Relaxed crystal structures

CaHfS3 (Cmcm), relaxed in r2SCAN+rVV10:
{"group": "Cmcm", "cell": {"a": 3.687, "b": 12.177, "c": 9.377}, "sites": [["Hf", "4a", 0, 0, 0], ["Ca", "4c", 0, 0.7438, 0.25], ["S", "4c", 0, 0.0749, 0.25], ["S", "8f", 0, 0.3635, 0.0603]]}

SrHfS3 (Cmcm), relaxed in r2SCAN+rVV10:
{"group": "Cmcm", "cell": {"a": 3.76, "b": 12.495, "c": 9.522}, "sites": [["Hf", "4a", 0, 0, 0], ["Sr", "4c", 0, 0.7427, 0.25], ["S", "4c", 0, 0.0631, 0.25], ["S", "8f", 0, 0.3665, 0.0529]]}
